Relaxed point defects in GeS2 (Fdd2)

Each is one defect in a periodic cell, named by the atoms that it adds and removes. Nearby atoms may have rearranged, and its site needn't be the most stable one. Unless it was free, the lattice is the bulk crystal's, which may come from another functional.

Ga in place of one Ge atom (GaGe17S36, charge +1), relaxed in r2SCAN+rVV10:
54
Lattice="11.7613 0 0 5.8806 0 -10.3297 5.8806 11.262 0" pbc="T T T"
Ge 16.028 3.091 -10.223
S 9.563 7.028 -10.209
S 8.2 3.773 -9.973
S 13.906 2.631 -9.855
S 15.412 8.501 -9.909
S 21.145 10.467 -9.872
Ge 10.165 8.649 -8.811
Ge 8.875 5.513 -8.737
S 6.277 0.637 -8.457
S 12.37 8.725 -8.392
S 11.068 1.657 -8.299
S 18.113 9.56 -8.282
Ga 7.428 2.715 -8.227
S 16.827 2.378 -8.131
S 18.706 6.114 -7.769
S 10.676 5.157 -7.48
Ge 11.8 0.036 -6.948
Ge 19.104 8.123 -6.889
Ge 10.312 3.094 -6.752
S 14.243 4.05 -6.655
S 9.525 8.508 -6.695
S 15.27 7.43 -6.523
S 8.202 2.713 -6.19
S 13.785 0.526 -6.036
S 15.941 10.868 -5.62
Ge 13.384 2.553 -5.216
Ge 14.816 5.675 -5.221
Ge 16.291 8.761 -5.041
S 5.331 1.597 -4.894
S 11.25 2.91 -4.754
S 18.451 8.275 -4.773
S 12.356 9.481 -4.772
S 16.749 5.136 -4.231
S 13.012 6.055 -3.961
Ge 4.505 3.11 -3.464
Ge 11.839 11.234 -3.497
Ge 13.368 8.139 -3.284
S 14.113 2.752 -3.122
S 9.615 7.248 -3.056
S 8.475 3.981 -2.965
S 15.529 8.564 -2.96
S 7.873 0.543 -2.505
S 10.035 10.827 -2.251
Ge 7.381 2.535 -1.658
Ge 8.865 5.711 -1.617
Ge 10.44 8.745 -1.61
S 6.765 9.985 -1.47
S 11.153 1.827 -1.421
S 5.23 2.933 -1.368
S 12.588 8.371 -1.205
S 6.867 6.289 -0.798
Ge 17.208 11.239 -0.231
S 10.519 5.246 -0.13
Ge 7.376 8.318 -0.062

Ga in place of one Ge atom (GaGe47S96, charge -1), relaxed in r2SCAN+rVV10:
144
Lattice="0 11.262 10.3297 -11.7613 -11.262 3.4432 11.7613 -11.262 3.4432" pbc="T T T"
Ge -1.483 -2.466 1.764
S 0.668 -2.932 2.114
S -1.063 -6.102 2.782
S -4.819 -5.173 2.818
Ge -1.48 -8.151 3.501
Ge -4.402 -3.107 3.523
S 8.134 -8.478 3.842
S 2.358 -7.309 3.751
S 3.509 -3.948 3.751
S -3.639 -8.535 3.861
S -2.246 -2.753 3.859
S -9.829 -10.776 4.424
S -1.882 -11.723 4.506
S 9.855 -11.721 4.499
S 1.871 -10.79 4.506
S 4.007 -0.461 4.512
Ge 2.936 -5.628 5.105
Ge -1.474 -13.786 5.224
Ge -10.272 -8.787 5.171
Ge 1.459 -8.731 5.227
Ge 4.414 -2.523 5.221
S 6.425 -12.958 5.498
S -5.314 -12.935 5.476
S -6.426 -9.564 5.486
S 5.304 -9.585 5.477
S 11.097 -8.343 5.528
S 0.574 -1.678 5.463
S -0.581 1.677 5.466
S 0.693 -14.143 5.579
S -0.704 -8.367 5.582
S -5.189 -2.885 5.599
S 6.575 -2.899 5.581
S -1.081 -17.333 6.233
S -4.829 -16.412 6.211
S -6.944 -6.086 6.236
S 4.815 -6.099 6.219
S 1.061 -5.161 6.227
S -1.061 5.161 6.236
Ge -5.879 -11.254 6.833
Ge 5.874 -11.266 6.84
Ge -0.006 -0.002 6.822
Ge -1.441 -19.445 6.885
Ge -4.412 -14.365 6.944
Ge 4.405 -8.158 6.943
Ge -7.364 -8.149 6.945
Ge 1.469 -3.098 6.939
Ge -1.472 3.099 6.948
S 2.376 -18.543 7.181
S 3.512 -15.198 7.21
S -3.526 -7.306 7.193
S 8.257 -7.309 7.197
S -2.365 -3.957 7.191
S 2.365 3.932 7.195
S -2.25 -13.986 7.302
S -9.519 -8.517 7.272
S 2.239 -8.517 7.302
S -8.134 -2.73 7.311
S 3.633 -2.735 7.298
S -3.639 2.741 7.301
S -1.886 -0.472 7.937
S 1.867 0.455 7.948
S 4.001 -11.714 7.972
S -4.004 -10.799 7.965
S 7.753 -10.795 7.954
Ge 2.937 -16.894 8.554
Ge -2.945 -5.632 8.552
Ge 8.825 -5.632 8.558
Ge 4.412 -13.781 8.681
Ge -4.423 -8.734 8.667
Ge 7.347 -8.733 8.665
Ge -1.474 -2.528 8.664
Ge 1.465 2.517 8.67
S 0.569 -12.937 8.923
S -0.586 -9.59 8.919
S -5.298 -1.671 8.913
S 6.456 -1.681 8.925
S 5.3 1.663 8.908
S -6.581 -8.366 9.026
S 5.184 -8.356 9.02
S 0.691 -2.893 9.017
S -0.701 2.874 9.025
S 1.058 -16.422 9.676
S -1.061 -6.101 9.658
S -4.818 -5.165 9.674
S 6.949 -5.161 9.677
S 1.085 6.05 9.714
Ge -0.007 -11.264 10.283
Ge -5.897 -0.005 10.281
Ge 5.887 0.004 10.281
Ge 1.465 -14.369 10.396
Ge -1.477 -8.156 10.39
Ge -4.416 -3.102 10.391
Ge 7.36 -3.101 10.399
Ge 4.413 3.098 10.382
Ge 1.436 8.166 10.355
S -8.236 -3.984 10.627
S 3.508 -3.957 10.64
S -2.391 7.312 10.648
S -2.357 -15.206 10.657
S -3.643 -8.511 10.741
S 2.347 -7.312 10.653
S -2.247 -2.746 10.741
S 2.252 2.713 10.744
S -3.522 3.957 10.652
S 9.519 -2.732 10.774
S -1.879 -11.731 11.408
S 1.87 -10.789 11.399
S -7.783 -0.482 11.369
S 4 -0.469 11.388
S -4.014 0.468 11.392
S 7.766 0.473 11.385
Ge -8.835 -5.642 12.001
Ge 2.931 -5.631 12.003
Ge -2.948 5.648 12.004
Ge -1.462 -13.787 12.142
Ge 1.451 -8.737 12.134
Ge -7.377 -2.54 12.109
Ge 4.411 -2.525 12.107
Ge -4.423 2.528 12.113
Ge 7.362 2.535 12.112
S -11.162 -1.739 12.303
S 5.291 -9.586 12.366
S 0.571 -1.672 12.358
S -0.578 1.681 12.359
S 0.702 -14.154 12.477
S -0.715 -8.368 12.469
S -5.2 -2.882 12.459
S 6.57 -2.894 12.474
S -6.585 2.889 12.473
S 5.186 2.872 12.456
S -6.934 -6.119 13.086
S 4.806 -6.102 13.119
S 1.054 -5.158 13.119
Ge -0.008 0.004 13.718
Ge 4.391 -8.163 13.842
Ge 1.467 -3.098 13.834
S -3.545 -7.286 14.065
S -2.382 -3.934 14.081
S 2.229 -8.525 14.21
S -8.139 -2.781 14.174
S 3.632 -2.738 14.185
Ge -2.938 -5.63 15.436
S -0.639 -9.562 15.721
Ga -0.005 -11.267 17.104

Ga in place of one Ge atom (GaGe47S96, atomic moments summing to 0.6 μB), relaxed in r2SCAN+rVV10:
144
Lattice="0 11.262 10.3297 -11.7613 -11.262 3.4432 11.7613 -11.262 3.4432" pbc="T T T"
Ge -1.463 -2.53 1.751
S 0.693 -2.905 2.129
S -1.067 -6.095 2.782
S -4.81 -5.16 2.806
Ge -1.48 -8.154 3.506
Ge -4.415 -3.091 3.51
S 3.518 -3.951 3.746
S 2.352 -7.305 3.753
S -2.246 -2.7 3.838
S -3.643 -8.52 3.861
S 8.122 -8.495 3.858
S 9.88 -11.753 4.448
S -9.779 -10.747 4.386
S -1.885 -11.729 4.509
S 1.867 -10.789 4.51
S 4.003 -0.465 4.497
Ge 2.938 -5.626 5.106
Ge -1.47 -13.789 5.224
Ge -10.261 -8.755 5.164
Ge 1.46 -8.73 5.23
Ge 4.411 -2.523 5.22
S -5.299 -12.944 5.475
S 6.423 -12.945 5.485
S -6.417 -9.571 5.482
S 5.297 -9.58 5.472
S 11.085 -8.414 5.531
S 0.581 -1.677 5.471
S -0.574 1.68 5.475
S 0.693 -14.148 5.581
S -0.704 -8.363 5.583
S -5.185 -2.881 5.589
S 6.574 -2.891 5.58
S -4.821 -16.426 6.23
S -6.943 -6.1 6.215
S 4.816 -6.097 6.22
S 1.064 -5.162 6.229
S -1.06 5.162 6.231
S -1.08 -17.343 6.255
Ge -5.875 -11.262 6.831
Ge 5.869 -11.256 6.835
Ge -0.001 -0.002 6.83
Ge -1.469 -19.439 6.906
Ge -7.356 -8.158 6.938
Ge 4.405 -8.154 6.946
Ge 1.472 -3.102 6.948
Ge -4.408 -14.369 6.951
Ge -1.474 3.103 6.95
S 2.353 -18.524 7.168
S 3.517 -15.196 7.202
S -3.532 -7.305 7.189
S 8.255 -7.309 7.192
S -2.365 -3.951 7.192
S 2.366 3.937 7.195
S -2.244 -14.005 7.302
S -9.524 -8.513 7.26
S 2.241 -8.518 7.304
S -8.128 -2.737 7.305
S 3.636 -2.734 7.298
S -3.638 2.737 7.301
S 7.757 -10.786 7.937
S -1.88 -0.469 7.946
S 3.999 -11.712 7.969
S -4.002 -10.796 7.956
S 1.875 0.46 7.95
Ge 2.937 -16.882 8.549
Ge -2.944 -5.631 8.547
Ge 8.827 -5.63 8.552
Ge 4.412 -13.776 8.675
Ge -4.422 -8.734 8.663
Ge 7.349 -8.728 8.666
Ge -1.47 -2.526 8.668
Ge 1.464 2.518 8.67
S 0.574 -12.938 8.916
S -0.59 -9.59 8.911
S -5.307 -1.677 8.921
S 6.46 -1.674 8.925
S 5.313 1.678 8.922
S -6.585 -8.37 9.017
S 5.185 -8.36 9.022
S 0.693 -2.891 9.023
S -0.7 2.88 9.026
S 1.064 -16.43 9.681
S -1.065 -6.1 9.657
S -4.82 -5.163 9.668
S 6.949 -5.167 9.671
S 1.097 6.036 9.729
Ge -0.007 -11.262 10.274
Ge -5.894 -0.001 10.279
Ge 5.878 0.001 10.285
Ge 1.469 -14.366 10.389
Ge -1.478 -8.156 10.383
Ge -4.411 -3.105 10.393
Ge 7.355 -3.108 10.394
Ge 4.408 3.104 10.391
Ge 1.462 8.133 10.378
S -2.361 -15.21 10.642
S 2.351 -7.312 10.646
S -8.251 -3.968 10.636
S 3.51 -3.955 10.639
S -3.53 3.949 10.643
S -2.353 7.286 10.62
S -3.644 -8.512 10.737
S -2.247 -2.738 10.745
S 2.247 2.723 10.745
S 9.52 -2.742 10.75
S -1.877 -11.732 11.4
S 1.866 -10.788 11.394
S -7.771 -0.474 11.4
S 3.999 -0.466 11.398
S -4.018 0.466 11.4
S 7.752 0.471 11.416
Ge -8.822 -5.646 11.998
Ge 2.93 -5.63 11.999
Ge -2.948 5.629 11.995
Ge -1.461 -13.789 12.12
Ge 1.449 -8.734 12.122
Ge -7.36 -2.538 12.108
Ge 4.408 -2.528 12.111
Ge -4.428 2.527 12.118
Ge 7.337 2.539 12.122
S -11.192 -1.761 12.332
S 5.286 -9.582 12.37
S 0.575 -1.674 12.362
S -0.588 1.678 12.362
S 0.704 -14.146 12.467
S -0.716 -8.369 12.462
S -5.193 -2.897 12.467
S 6.571 -2.902 12.469
S -6.59 2.891 12.479
S 5.173 2.905 12.472
S -6.934 -6.106 13.102
S 4.801 -6.102 13.124
S 1.051 -5.162 13.114
Ge -0.008 0.001 13.721
Ge 4.387 -8.16 13.848
Ge 1.468 -3.104 13.834
S -3.527 -7.303 14.085
S -2.367 -3.949 14.078
S 2.219 -8.525 14.202
S -8.135 -2.744 14.182
S 3.631 -2.739 14.189
Ge -2.942 -5.625 15.441
S -0.672 -9.585 15.729
Ga 0.058 -11.252 17.101
